Relaxed point defects in Ti2GeSi3 (Pmmn)

Each is one defect in a periodic cell, named by the atoms that it adds and removes. Nearby atoms may have rearranged, and its site needn't be the most stable one. Unless it was free, the lattice is the bulk crystal's, which may come from another functional.

Ga in place of one Ti atom (GaGe16Si48Ti31), relaxed in r2SCAN:
96
Lattice="7.1059 -7.164 0 0 -14.3279 0 0 -28.6558 -13.816" pbc="T T T"
Si 0.891 -29.545 -13.812
Ti 4.459 -42.087 -11.84
Ti 0.891 -38.502 -11.843
Ti 4.453 -38.513 -11.828
Ti 0.891 -34.918 -11.833
Ti 4.429 -34.923 -11.84
Ti 0.891 -31.333 -11.817
Ti 4.435 -31.349 -11.828
Ti 0.891 -27.785 -11.839
Ge 6.224 -40.299 -11.166
Ge 2.668 -36.71 -11.191
Ge 6.219 -33.159 -11.156
Ge 2.664 -33.135 -11.165
Ge 6.22 -29.546 -11.192
Ge 2.669 -25.995 -11.155
Ge 6.211 -36.688 -11.11
Ge 2.676 -29.524 -11.109
Si 6.223 -38.517 -9.488
Si 2.669 -34.937 -9.491
Si 2.664 -31.352 -9.488
Si 6.106 -31.306 -9.526
Si 6.218 -27.773 -9.491
Si 2.78 -24.143 -9.525
Si 6.335 -34.864 -9.379
Si 2.551 -27.699 -9.377
Ti 4.472 -36.695 -8.896
Ti 4.424 -33.153 -8.874
Ti 0.891 -33.146 -8.879
Ti 0.891 -29.584 -8.88
Ti 4.415 -29.531 -8.895
Ti 4.463 -25.989 -8.874
Ga 0.889 -25.577 -8.854
Ti 0.891 -22.419 -8.881
Si 0.891 -27.768 -6.978
Si 6.177 -33.144 -6.897
Si 4.424 -31.342 -6.909
Si 2.664 -29.57 -6.892
Si 6.199 -29.548 -6.908
Si 4.452 -27.769 -6.898
Si 2.71 -25.98 -6.897
Si 6.224 -25.982 -6.889
Si 4.463 -24.178 -6.909
Si 2.689 -22.384 -6.907
Si 6.223 -22.406 -6.892
Si 0.891 -20.611 -6.896
Si 4.435 -20.605 -6.898
Si 2.663 -18.818 -6.889
Si 0.891 -17.029 -6.889
Si 0.891 -24.103 -6.813
Ti 6.225 -27.77 -4.912
Ti 2.67 -24.188 -4.924
Ti 6.225 -24.191 -4.912
Ti 2.663 -20.606 -4.912
Ti 6.232 -20.596 -4.939
Ti 2.663 -17.027 -4.912
Ti 6.218 -17.024 -4.923
Ti 2.655 -13.432 -4.939
Si 4.442 -25.98 -4.362
Si 4.45 -22.391 -4.353
Si 4.445 -18.816 -4.362
Si 0.891 -15.228 -4.356
Si 4.437 -15.227 -4.353
Si 0.891 -22.397 -4.331
Si 0.891 -18.815 -4.322
Si 0.891 -11.646 -4.308
Ge 4.446 -24.186 -2.666
Ge 4.444 -20.6 -2.665
Ge 0.891 -17.012 -2.652
Ge 4.442 -17.022 -2.666
Ge 4.443 -13.436 -2.665
Ge 0.891 -20.606 -2.643
Ge 0.891 -13.445 -2.647
Ge 0.891 -9.853 -2.639
Ti 6.217 -22.393 -2.004
Ti 2.665 -18.808 -2.003
Ti 6.221 -18.811 -2.004
Ti 2.67 -15.229 -2.004
Ti 6.216 -15.23 -2.002
Ti 2.667 -11.647 -2.004
Ti 6.223 -11.644 -2.003
Ti 2.671 -8.066 -2.003
Si 6.214 -20.6 -0.007
Si 4.44 -18.81 -0.005
Si 2.666 -17.011 -0.001
Si 6.216 -17.024 -0.008
Si 4.442 -15.227 -0.006
Si 2.674 -13.436 -0.007
Si 6.22 -13.437 -0.01
Si 0.891 -11.649 -0.005
Si 4.448 -11.646 -0.005
Si 2.672 -9.86 -0.008
Si 6.222 -9.847 -0.001
Si 0.891 -8.073 -0.005
Si 4.446 -8.063 -0.006
Si 2.668 -6.273 -0.01
Si 0.891 -4.477 -0.007

Ga in place of one Ge atom (GaGe15Si48Ti32), relaxed in r2SCAN:
96
Lattice="7.1059 -7.164 0 0 -14.3279 0 0 -28.6558 -13.816" pbc="T T T"
Ti 4.44 -42.088 -11.824
Ti 0.888 -38.504 -11.824
Ti 4.441 -38.506 -11.822
Ti 0.888 -34.924 -11.822
Ti 4.443 -34.924 -11.824
Ti 0.888 -31.345 -11.824
Ti 4.441 -31.342 -11.822
Ti 0.888 -27.76 -11.837
Ge 6.217 -40.298 -11.161
Ge 2.666 -36.714 -11.161
Ge 6.22 -36.714 -11.165
Ge 2.666 -33.134 -11.161
Ge 6.22 -33.134 -11.165
Ge 2.663 -29.551 -11.165
Ge 6.217 -29.55 -11.161
Ge 2.663 -25.97 -11.165
Si 6.218 -38.506 -9.477
Si 2.666 -34.924 -9.475
Si 6.219 -34.924 -9.476
Si 2.664 -31.342 -9.477
Si 6.218 -31.343 -9.477
Si 2.664 -27.76 -9.476
Si 6.216 -27.76 -9.475
Si 2.664 -24.179 -9.477
Ti 4.442 -36.716 -8.89
Ti 0.888 -33.134 -8.891
Ti 4.442 -33.132 -8.89
Ti 0.888 -29.551 -8.893
Ti 4.44 -29.552 -8.89
Ti 0.888 -25.969 -8.893
Ti 4.44 -25.968 -8.89
Ti 0.888 -22.387 -8.891
Si 6.221 -33.134 -6.902
Si 4.441 -31.342 -6.907
Si 2.661 -29.551 -6.902
Si 6.217 -29.551 -6.906
Si 0.888 -27.76 -6.904
Si 4.437 -27.76 -6.906
Si 2.661 -25.97 -6.902
Si 6.217 -25.969 -6.906
Si 0.888 -24.18 -6.907
Si 4.441 -24.178 -6.907
Si 2.665 -22.388 -6.906
Si 6.221 -22.387 -6.902
Si 0.888 -20.596 -6.91
Si 4.445 -20.596 -6.906
Si 2.665 -18.805 -6.906
Si 0.888 -17.013 -6.907
Ti 6.218 -27.76 -4.927
Ti 2.659 -24.179 -4.924
Ti 6.223 -24.178 -4.924
Ti 2.664 -20.596 -4.927
Ti 6.213 -20.596 -4.925
Ti 2.659 -17.014 -4.924
Ti 6.223 -17.015 -4.924
Ti 2.67 -13.432 -4.925
Si 4.44 -25.966 -4.346
Si 0.888 -22.386 -4.347
Si 4.442 -22.391 -4.346
Si 0.888 -18.807 -4.347
Si 4.442 -18.802 -4.346
Si 0.888 -15.2 -4.262
Si 4.44 -15.227 -4.346
Si 0.888 -11.665 -4.262
Ge 4.441 -24.178 -2.656
Ge 0.888 -20.596 -2.661
Ge 4.457 -20.596 -2.663
Ge 0.888 -17.029 -2.652
Ge 4.441 -17.014 -2.656
Ge 4.425 -13.432 -2.663
Ge 0.888 -9.835 -2.652
Ga 0.888 -13.432 -2.574
Ti 6.205 -22.412 -2.003
Ti 2.667 -18.812 -1.998
Ti 6.205 -18.781 -2.003
Ti 2.677 -15.248 -2.003
Ti 6.215 -15.216 -1.998
Ti 2.677 -11.617 -2.003
Ti 6.215 -11.648 -1.998
Ti 2.667 -8.052 -1.998
Si 6.223 -20.596 -0.026
Si 4.443 -18.805 -0.004
Si 2.665 -17.017 -0.003
Si 6.217 -17.011 -0.003
Si 0.888 -15.226 -0.018
Si 4.439 -15.224 -0.004
Si 2.659 -13.432 -0.026
Si 6.216 -13.432 -0.002
Si 0.888 -11.638 -0.018
Si 4.439 -11.641 -0.004
Si 6.217 -9.853 -0.003
Si 2.665 -9.847 -0.003
Si 0.888 -8.057 -0.002
Si 4.443 -8.06 -0.004
Si 2.667 -6.268 -0.002
Si 0.888 -4.48 -0.002

Ga in place of one Si atom (GaGe16Si47Ti32), relaxed in r2SCAN:
96
Lattice="7.1059 -7.164 0 0 -14.3279 0 0 -28.6558 -13.816" pbc="T T T"
Si 0.888 -40.297 -13.814
Si 0.888 -33.133 -13.814
Ti 4.441 -42.089 -11.818
Ti 0.888 -38.505 -11.816
Ti 4.441 -38.505 -11.818
Ti 0.888 -34.924 -11.819
Ti 4.441 -34.925 -11.818
Ti 0.888 -31.343 -11.819
Ti 4.441 -31.341 -11.818
Ti 0.888 -27.761 -11.816
Ge 6.217 -40.297 -11.16
Ge 2.664 -36.715 -11.158
Ge 6.218 -36.715 -11.158
Ge 2.666 -33.133 -11.16
Ge 6.218 -33.133 -11.157
Ge 2.664 -29.551 -11.158
Ge 6.218 -29.551 -11.158
Ge 2.664 -25.969 -11.157
Si 6.217 -38.507 -9.475
Si 2.665 -34.923 -9.475
Si 6.219 -34.924 -9.471
Si 2.665 -31.343 -9.475
Si 6.219 -31.342 -9.471
Si 2.663 -27.76 -9.471
Si 6.217 -27.759 -9.475
Si 2.663 -24.178 -9.471
Ti 4.441 -36.715 -8.895
Ti 0.888 -33.133 -8.89
Ti 4.442 -33.133 -8.891
Ti 0.888 -29.555 -8.891
Ti 4.441 -29.551 -8.895
Ti 0.888 -25.969 -8.882
Ti 4.44 -25.969 -8.891
Ti 0.888 -22.384 -8.891
Si 6.217 -33.133 -6.892
Si 4.441 -31.34 -6.91
Si 2.667 -29.556 -6.909
Si 6.216 -29.547 -6.909
Si 0.888 -27.769 -6.902
Si 4.441 -27.763 -6.91
Si 2.666 -25.969 -6.892
Si 6.216 -25.969 -6.907
Si 0.888 -24.17 -6.902
Si 4.441 -24.176 -6.91
Si 2.667 -22.383 -6.909
Si 6.216 -22.392 -6.909
Si 0.888 -20.595 -6.908
Si 4.441 -20.599 -6.91
Si 2.666 -18.805 -6.907
Si 0.888 -17.016 -6.908
Ti 6.217 -27.755 -4.925
Ti 6.217 -24.184 -4.925
Ti 2.691 -24.14 -4.929
Ti 2.666 -20.591 -4.925
Ti 6.191 -20.634 -4.929
Ti 2.666 -17.02 -4.925
Ti 6.191 -16.976 -4.929
Ti 2.691 -13.471 -4.929
Ga 0.888 -11.641 -4.441
Si 4.424 -25.969 -4.336
Si 0.888 -22.382 -4.335
Si 4.441 -22.387 -4.342
Si 0.888 -18.805 -4.342
Si 4.459 -18.805 -4.336
Si 0.888 -15.229 -4.335
Si 4.441 -15.223 -4.342
Ge 4.442 -24.175 -2.652
Ge 0.888 -20.593 -2.656
Ge 4.441 -20.6 -2.652
Ge 0.888 -17.018 -2.656
Ge 4.441 -17.011 -2.652
Ge 0.888 -13.422 -2.684
Ge 4.442 -13.436 -2.652
Ge 0.888 -9.861 -2.684
Ti 6.222 -22.388 -1.995
Ti 2.665 -18.805 -1.993
Ti 6.209 -18.805 -1.982
Ti 2.661 -15.224 -1.995
Ti 6.222 -15.222 -1.995
Ti 2.674 -11.641 -1.982
Ti 6.218 -11.641 -1.993
Ti 2.661 -8.058 -1.995
Si 6.219 -17.014 0
Si 4.441 -15.223 0.001
Si 2.663 -13.433 0
Si 6.217 -13.432 0.001
Si 4.439 -11.641 0.001
Si 2.663 -9.85 0
Si 6.217 -9.851 0.001
Si 0.888 -8.06 0
Si 4.441 -8.059 0.001
Si 2.665 -6.268 0.001
Si 6.219 -6.269 0
Si 4.443 -4.477 0.001
Si 2.665 -2.687 0.001
Si 0.888 -0.895 0

P in place of one Ti atom (Ge16PSi48Ti31), relaxed in r2SCAN:
96
Lattice="7.1059 -7.164 0 0 -14.3279 0 0 -28.6558 -13.816" pbc="T T T"
Si 6.204 -45.656 -13.797
Si 4.446 -43.893 -13.794
Si 6.213 -42.088 -13.807
Si 4.446 -40.283 -13.794
Si 2.678 -38.493 -13.797
Si 6.204 -38.52 -13.797
Si 0.888 -36.714 -13.81
Si 4.437 -36.729 -13.794
Si 2.67 -34.924 -13.807
Si 0.888 -33.135 -13.81
Si 4.437 -33.119 -13.794
Si 2.678 -31.356 -13.797
P 0.888 -27.76 -12.552
Ti 4.441 -42.088 -11.805
Ti 0.888 -38.479 -11.81
Ti 4.441 -38.506 -11.783
Ti 0.888 -34.924 -11.813
Ti 4.441 -34.924 -11.805
Ti 0.888 -31.37 -11.81
Ti 4.441 -31.342 -11.783
Ge 6.209 -40.305 -11.131
Ge 2.673 -36.707 -11.131
Ge 6.278 -36.684 -11.137
Ge 6.278 -33.165 -11.137
Ge 2.673 -33.141 -11.131
Ge 2.605 -29.52 -11.137
Ge 6.209 -29.544 -11.131
Ge 2.605 -26.001 -11.137
Si 6.202 -38.497 -9.483
Si 6.225 -34.924 -9.477
Si 6.202 -31.352 -9.483
Si 2.68 -31.333 -9.483
Si 2.657 -27.76 -9.477
Si 2.68 -24.188 -9.483
Si 2.665 -34.924 -9.444
Si 6.217 -27.76 -9.444
Ti 4.43 -36.711 -8.861
Ti 0.888 -33.129 -8.875
Ti 4.43 -33.138 -8.861
Ti 0.888 -29.566 -8.86
Ti 4.453 -29.547 -8.861
Ti 0.888 -25.954 -8.86
Ti 4.453 -25.974 -8.861
Ti 0.888 -22.392 -8.875
Si 6.213 -33.137 -6.892
Si 4.441 -31.342 -6.896
Si 6.219 -29.556 -6.892
Si 2.669 -29.548 -6.892
Si 0.888 -27.76 -6.896
Si 4.446 -27.76 -6.889
Si 2.669 -25.973 -6.892
Si 6.219 -25.965 -6.892
Si 0.888 -24.185 -6.897
Si 4.441 -24.178 -6.896
Si 2.663 -22.392 -6.892
Si 6.213 -22.384 -6.892
Si 0.888 -20.596 -6.895
Si 4.436 -20.596 -6.889
Si 2.663 -18.801 -6.892
Si 0.888 -17.008 -6.897
Ti 6.221 -27.76 -4.912
Ti 2.665 -24.179 -4.911
Ti 6.218 -24.178 -4.911
Ti 2.661 -20.596 -4.912
Ti 6.217 -20.596 -4.908
Ti 2.665 -17.014 -4.911
Ti 6.218 -17.015 -4.911
Ti 2.666 -13.432 -4.908
Si 4.443 -25.968 -4.343
Si 0.888 -22.384 -4.341
Si 4.439 -22.389 -4.343
Si 0.888 -18.808 -4.341
Si 4.439 -18.804 -4.343
Si 0.888 -15.222 -4.345
Si 4.443 -15.225 -4.343
Si 0.888 -11.642 -4.345
Ge 4.441 -24.178 -2.655
Ge 4.433 -20.596 -2.663
Ge 0.888 -17.021 -2.663
Ge 4.441 -17.014 -2.655
Ge 0.888 -13.432 -2.658
Ge 4.45 -13.432 -2.663
Ge 0.888 -9.844 -2.663
Ge 0.888 -20.596 -2.65
Ti 6.208 -22.398 -2.009
Ti 2.667 -18.806 -1.987
Ti 6.208 -18.795 -2.009
Ti 2.674 -15.234 -2.009
Ti 6.216 -15.223 -1.987
Ti 2.674 -11.631 -2.009
Ti 6.216 -11.642 -1.987
Ti 2.667 -8.059 -1.987
Si 6.119 -20.596 -0.09
Si 0.888 -15.326 -0.077
Si 2.763 -13.432 -0.09
Si 0.888 -11.539 -0.077

P in place of one Ge atom (Ge15PSi48Ti32), relaxed in r2SCAN:
96
Lattice="7.1059 -7.164 0 0 -14.3279 0 0 -28.6558 -13.816" pbc="T T T"
Si 2.659 -42.088 -13.803
Si 0.888 -40.308 -13.807
Si 6.223 -34.924 -13.803
Si 0.888 -29.541 -13.807
Ti 4.441 -42.088 -11.826
Ti 0.888 -38.509 -11.826
Ti 4.441 -38.506 -11.831
Ti 0.888 -34.924 -11.824
Ti 4.441 -34.924 -11.826
Ti 0.888 -31.339 -11.826
Ti 4.441 -31.342 -11.831
Ti 0.888 -27.76 -11.805
Ge 6.218 -40.296 -11.161
Ge 2.665 -36.717 -11.161
Ge 6.216 -36.716 -11.155
Ge 2.665 -33.132 -11.161
Ge 6.216 -33.132 -11.155
Ge 2.666 -29.552 -11.155
Ge 6.218 -29.553 -11.161
Ge 2.666 -25.968 -11.155
Si 6.217 -38.507 -9.472
Si 2.664 -34.924 -9.477
Si 6.217 -34.924 -9.473
Si 2.665 -31.343 -9.472
Si 6.217 -31.342 -9.472
Si 2.665 -27.76 -9.473
Si 6.219 -27.76 -9.477
Si 2.665 -24.178 -9.472
Ti 4.441 -36.713 -8.883
Ti 0.888 -33.133 -8.884
Ti 4.441 -33.135 -8.883
Ti 0.888 -29.551 -8.88
Ti 4.442 -29.549 -8.883
Ti 0.888 -25.97 -8.88
Ti 4.442 -25.971 -8.883
Ti 0.888 -22.388 -8.884
Si 6.215 -33.135 -6.903
Si 4.441 -31.342 -6.907
Si 6.219 -29.553 -6.902
Si 2.667 -29.55 -6.903
Si 0.888 -27.76 -6.902
Si 4.447 -27.76 -6.908
Si 2.667 -25.971 -6.903
Si 6.219 -25.968 -6.902
Si 0.888 -24.181 -6.905
Si 4.441 -24.178 -6.907
Si 2.663 -22.389 -6.902
Si 6.215 -22.386 -6.903
Si 0.888 -20.596 -6.907
Si 4.435 -20.596 -6.908
Si 2.663 -18.804 -6.902
Si 0.888 -17.012 -6.905
Ti 6.216 -27.76 -4.923
Ti 2.669 -24.183 -4.924
Ti 6.214 -24.174 -4.924
Ti 2.666 -20.596 -4.923
Ti 6.231 -20.596 -4.909
Ti 2.669 -17.01 -4.924
Ti 6.214 -17.019 -4.924
Ti 2.651 -13.432 -4.909
Si 0.888 -15.226 -4.367
Si 0.888 -11.639 -4.367
Si 4.443 -25.971 -4.335
Si 0.888 -22.392 -4.341
Si 4.44 -22.386 -4.335
Si 0.888 -18.801 -4.341
Si 4.44 -18.807 -4.335
Si 4.443 -15.222 -4.335
P 0.888 -13.432 -2.791
Ge 0.888 -20.596 -2.655
Ge 4.433 -20.596 -2.652
Ge 0.888 -17.004 -2.653
Ge 4.449 -13.432 -2.652
Ge 0.888 -9.861 -2.653
Ge 4.441 -24.178 -2.649
Ge 4.441 -17.014 -2.649
Ti 6.256 -22.34 -2.002
Ti 6.256 -18.853 -2.002
Ti 2.664 -18.8 -1.994
Ti 2.626 -15.176 -2.002
Ti 6.218 -15.229 -1.994
Ti 2.626 -11.689 -2.002
Ti 6.218 -11.636 -1.994
Ti 2.664 -8.065 -1.994
Si 4.444 -18.808 -0.005
Si 2.663 -17.009 -0.006
Si 6.22 -17.02 -0.006
Si 4.439 -15.221 -0.005
Si 6.218 -13.432 -0.003
Si 4.439 -11.644 -0.005
Si 2.663 -9.856 -0.006
Si 6.22 -9.845 -0.006
Si 0.888 -8.062 -0.002
Si 4.444 -8.057 -0.005
Si 2.664 -6.268 -0.003
Si 0.888 -4.475 -0.002

P in place of one Si atom (Ge16PSi47Ti32), relaxed in r2SCAN:
96
Lattice="7.1059 -7.164 0 0 -14.3279 0 0 -28.6558 -13.816" pbc="T T T"
Si 4.439 -40.296 -13.812
Si 4.449 -33.132 -13.812
Ti 0.891 -38.537 -11.853
Ti 0.891 -27.727 -11.853
Ti 4.443 -42.088 -11.823
Ti 4.444 -38.503 -11.823
Ti 0.891 -34.927 -11.824
Ti 4.444 -34.924 -11.823
Ti 0.891 -31.336 -11.824
Ti 4.444 -31.34 -11.823
Ge 6.223 -40.296 -11.163
Ge 2.661 -36.722 -11.161
Ge 6.227 -36.704 -11.16
Ge 2.664 -33.132 -11.164
Ge 6.227 -29.559 -11.16
Ge 2.66 -29.541 -11.16
Ge 6.203 -33.132 -11.126
Ge 2.685 -25.968 -11.125
Si 6.221 -38.504 -9.48
Si 2.666 -34.923 -9.481
Si 6.222 -34.928 -9.459
Si 2.666 -31.341 -9.481
Si 6.221 -31.336 -9.46
Si 2.666 -27.765 -9.458
Si 6.221 -27.759 -9.481
Si 2.666 -24.171 -9.459
Ti 4.444 -36.714 -8.886
Ti 0.891 -33.132 -8.888
Ti 4.445 -33.132 -8.888
Ti 0.891 -29.553 -8.88
Ti 4.444 -29.55 -8.886
Ti 0.891 -25.968 -8.881
Ti 4.443 -25.968 -8.887
Ti 0.891 -22.383 -8.88
Si 6.221 -33.132 -6.905
Si 4.443 -31.341 -6.909
Si 2.668 -29.551 -6.903
Si 6.219 -29.549 -6.903
Si 0.891 -27.759 -6.906
Si 4.445 -27.759 -6.908
Si 2.667 -25.968 -6.904
Si 6.221 -25.968 -6.905
Si 0.891 -24.177 -6.906
Si 4.445 -24.177 -6.909
Si 2.668 -22.385 -6.903
Si 6.219 -22.387 -6.903
Si 0.891 -20.595 -6.908
Si 4.443 -20.595 -6.909
Si 2.666 -18.804 -6.905
Si 0.891 -17.014 -6.907
Ti 6.217 -27.758 -4.924
Ti 2.669 -24.177 -4.925
Ti 6.218 -24.178 -4.924
Ti 2.67 -20.594 -4.924
Ti 6.219 -20.594 -4.925
Ti 2.67 -17.015 -4.924
Ti 6.219 -17.014 -4.925
Ti 2.669 -13.431 -4.925
Si 4.446 -25.968 -4.352
Si 0.891 -22.379 -4.354
Si 4.441 -18.804 -4.353
Si 0.891 -15.229 -4.354
Si 0.891 -11.64 -4.354
Si 4.444 -22.386 -4.331
Si 0.891 -18.804 -4.339
Si 4.444 -15.222 -4.332
Ge 4.436 -24.184 -2.654
Ge 0.891 -20.595 -2.655
Ge 4.451 -20.587 -2.654
Ge 0.891 -17.013 -2.655
Ge 4.451 -17.021 -2.654
Ge 0.891 -13.443 -2.687
Ge 4.436 -13.423 -2.654
Ge 0.891 -9.837 -2.687
Ti 6.22 -22.384 -1.994
Ti 2.67 -18.804 -1.992
Ti 6.25 -18.804 -1.963
Ti 2.668 -15.221 -1.994
Ti 6.219 -15.224 -1.994
Ti 2.637 -11.64 -1.963
Ti 6.217 -11.64 -1.992
Ti 2.668 -8.059 -1.994
Si 2.667 -17.012 -0.001
Si 6.207 -16.999 0
Si 0.891 -15.213 -0.003
Si 4.443 -15.222 0
Si 2.681 -13.445 0.001
Si 6.22 -13.432 -0.001
P 0.891 -11.64 -0.005
Si 2.681 -9.835 0.001
Si 6.22 -9.848 -0.001
Si 0.891 -8.067 -0.003
Si 4.444 -8.058 0
Si 2.667 -6.268 -0.001
Si 6.207 -6.281 0.001
Si 0.89 -4.476 -0.001

Sb in place of one Ti atom (Ge16SbSi48Ti31), relaxed in r2SCAN:
96
Lattice="7.1059 -7.164 0 0 -14.3279 0 0 -28.6558 -13.816" pbc="T T T"
Sb 0.888 -27.76 -12.179
Ti 4.454 -42.088 -11.833
Ti 0.888 -38.51 -11.832
Ti 4.441 -38.506 -11.815
Ti 0.888 -34.924 -11.825
Ti 4.428 -34.924 -11.833
Ti 0.888 -31.339 -11.832
Ti 4.441 -31.342 -11.815
Ge 6.219 -40.29 -11.14
Ge 2.663 -36.722 -11.14
Ge 2.663 -33.126 -11.14
Ge 6.219 -29.559 -11.14
Ge 6.182 -36.735 -11.044
Ge 6.182 -33.113 -11.044
Ge 2.701 -29.571 -11.044
Ge 2.701 -25.949 -11.044
Si 2.662 -34.924 -9.475
Si 6.22 -27.76 -9.475
Si 6.205 -38.522 -9.422
Si 6.206 -34.924 -9.399
Si 2.677 -31.358 -9.422
Si 6.205 -31.326 -9.422
Si 2.676 -27.76 -9.399
Si 2.677 -24.162 -9.422
Ti 0.888 -33.138 -8.869
Ti 0.888 -22.383 -8.869
Ti 4.422 -36.71 -8.842
Ti 4.422 -33.139 -8.842
Ti 0.888 -29.575 -8.84
Ti 4.46 -29.546 -8.842
Ti 4.46 -25.975 -8.842
Ti 0.888 -25.946 -8.84
Si 6.21 -33.135 -6.882
Si 4.441 -31.342 -6.882
Si 6.223 -29.554 -6.884
Si 2.672 -29.549 -6.882
Si 0.888 -27.76 -6.89
Si 4.452 -27.76 -6.881
Si 2.672 -25.972 -6.882
Si 6.223 -25.966 -6.884
Si 0.888 -24.187 -6.89
Si 4.441 -24.178 -6.882
Si 2.66 -22.39 -6.884
Si 6.21 -22.385 -6.882
Si 0.888 -20.596 -6.894
Si 4.43 -20.596 -6.881
Si 2.66 -18.802 -6.884
Si 0.888 -17.006 -6.89
Ti 6.225 -27.76 -4.913
Ti 2.666 -24.178 -4.912
Ti 6.217 -24.178 -4.912
Ti 2.658 -20.596 -4.913
Ti 6.214 -20.596 -4.913
Ti 2.666 -17.014 -4.912
Ti 6.217 -17.014 -4.912
Ti 2.668 -13.432 -4.913
Si 4.446 -25.967 -4.354
Si 0.888 -22.383 -4.359
Si 4.436 -22.39 -4.354
Si 0.888 -18.81 -4.359
Si 4.436 -18.803 -4.354
Si 0.888 -15.225 -4.368
Si 4.446 -15.226 -4.354
Si 0.888 -11.639 -4.368
Ge 4.441 -24.178 -2.665
Ge 0.888 -20.596 -2.665
Ge 4.425 -20.596 -2.678
Ge 0.888 -17.023 -2.684
Ge 4.441 -17.014 -2.665
Ge 0.888 -13.432 -2.69
Ge 4.458 -13.432 -2.678
Ge 0.888 -9.842 -2.684
Ti 6.205 -22.401 -2.046
Ti 2.661 -18.807 -2.009
Ti 6.205 -18.791 -2.046
Ti 2.677 -15.237 -2.046
Ti 6.221 -15.222 -2.009
Ti 2.677 -11.628 -2.046
Ti 6.221 -11.643 -2.009
Ti 2.661 -8.058 -2.009
Si 6.075 -20.596 -0.169
Si 0.888 -15.364 -0.162
Si 2.808 -13.432 -0.169
Si 0.888 -11.501 -0.162
Si 4.428 -18.792 -0.007
Si 2.679 -17.025 -0.007
Si 6.203 -17.004 -0.007
Si 4.455 -15.237 -0.007
Si 6.224 -13.432 -0.013
Si 4.455 -11.628 -0.007
Si 6.203 -9.861 -0.007
Si 2.679 -9.84 -0.007
Si 0.888 -8.058 -0.012
Si 4.428 -8.073 -0.007
Si 2.658 -6.268 -0.013
Si 0.888 -4.479 -0.012

Sb in place of one Ge atom (Ge15SbSi48Ti32), relaxed in r2SCAN:
96
Lattice="7.1059 -7.164 0 0 -14.3279 0 0 -28.6558 -13.816" pbc="T T T"
Si 6.218 -45.665 -13.794
Si 4.45 -43.883 -13.793
Si 2.677 -42.088 -13.784
Si 6.22 -42.088 -13.807
Si 0.888 -40.286 -13.786
Si 4.45 -40.293 -13.793
Si 2.664 -38.501 -13.794
Si 6.218 -38.511 -13.794
Si 0.888 -36.719 -13.808
Si 4.433 -36.719 -13.793
Si 2.662 -34.924 -13.807
Si 6.205 -34.924 -13.784
Si 0.888 -33.129 -13.808
Si 4.433 -33.129 -13.793
Si 2.664 -31.347 -13.794
Si 0.888 -29.562 -13.786
Ti 4.445 -42.088 -11.806
Ti 0.888 -38.504 -11.803
Ti 4.441 -38.506 -11.8
Ti 0.888 -34.924 -11.817
Ti 4.438 -34.924 -11.806
Ti 0.888 -31.345 -11.803
Ti 4.441 -31.342 -11.8
Ti 0.888 -27.76 -11.808
Ge 6.22 -40.3 -11.154
Ge 2.663 -36.713 -11.154
Ge 6.216 -36.716 -11.157
Ge 2.663 -33.136 -11.154
Ge 6.216 -33.133 -11.157
Ge 2.666 -29.552 -11.157
Ge 6.22 -29.549 -11.154
Ge 2.666 -25.969 -11.157
Si 6.217 -38.507 -9.474
Si 2.662 -34.924 -9.468
Si 6.216 -34.924 -9.477
Si 2.665 -31.343 -9.474
Si 6.217 -31.341 -9.474
Si 2.666 -27.76 -9.477
Si 6.22 -27.76 -9.468
Si 2.665 -24.177 -9.474
Ti 4.439 -36.715 -8.893
Ti 0.888 -33.135 -8.888
Ti 4.439 -33.134 -8.893
Ti 0.888 -29.554 -8.892
Ti 4.443 -29.551 -8.893
Ti 0.888 -25.966 -8.892
Ti 4.443 -25.97 -8.893
Ti 0.888 -22.386 -8.888
Si 6.211 -33.13 -6.926
Si 4.441 -31.342 -6.918
Si 2.672 -29.555 -6.926
Si 6.217 -29.549 -6.909
Si 0.888 -27.76 -6.941
Si 4.446 -27.76 -6.918
Si 2.672 -25.966 -6.926
Si 6.217 -25.972 -6.909
Si 0.888 -24.172 -6.924
Si 4.441 -24.178 -6.918
Si 2.666 -22.385 -6.909
Si 6.211 -22.391 -6.926
Si 0.888 -20.596 -6.91
Si 4.436 -20.596 -6.918
Si 2.666 -18.808 -6.909
Si 0.888 -17.02 -6.924
Ti 6.215 -20.596 -4.959
Ti 2.668 -13.432 -4.959
Ti 6.216 -27.76 -4.927
Ti 2.677 -24.167 -4.938
Ti 6.205 -24.19 -4.938
Ti 2.666 -20.596 -4.927
Ti 2.677 -17.026 -4.938
Ti 6.205 -17.003 -4.938
Si 0.888 -15.278 -4.569
Si 0.888 -11.587 -4.569
Si 4.441 -25.976 -4.327
Si 0.888 -22.381 -4.328
Si 4.442 -22.381 -4.327
Si 0.888 -18.811 -4.328
Si 4.442 -18.812 -4.327
Si 4.441 -15.217 -4.327
Ge 4.441 -24.178 -2.659
Ge 0.888 -16.983 -2.701
Ge 4.441 -17.014 -2.659
Sb 0.888 -13.432 -2.672
Ge 0.888 -9.882 -2.701
Ge 0.888 -20.596 -2.644
Ge 4.427 -20.596 -2.634
Ge 4.455 -13.432 -2.634
Ti 2.658 -18.795 -1.985
Ti 6.224 -15.234 -1.985
Ti 6.224 -11.631 -1.985
Ti 2.658 -8.07 -1.985
Ti 6.176 -22.426 -1.949
Ti 6.176 -18.767 -1.949
Ti 2.707 -15.262 -1.949
Ti 2.707 -11.603 -1.949
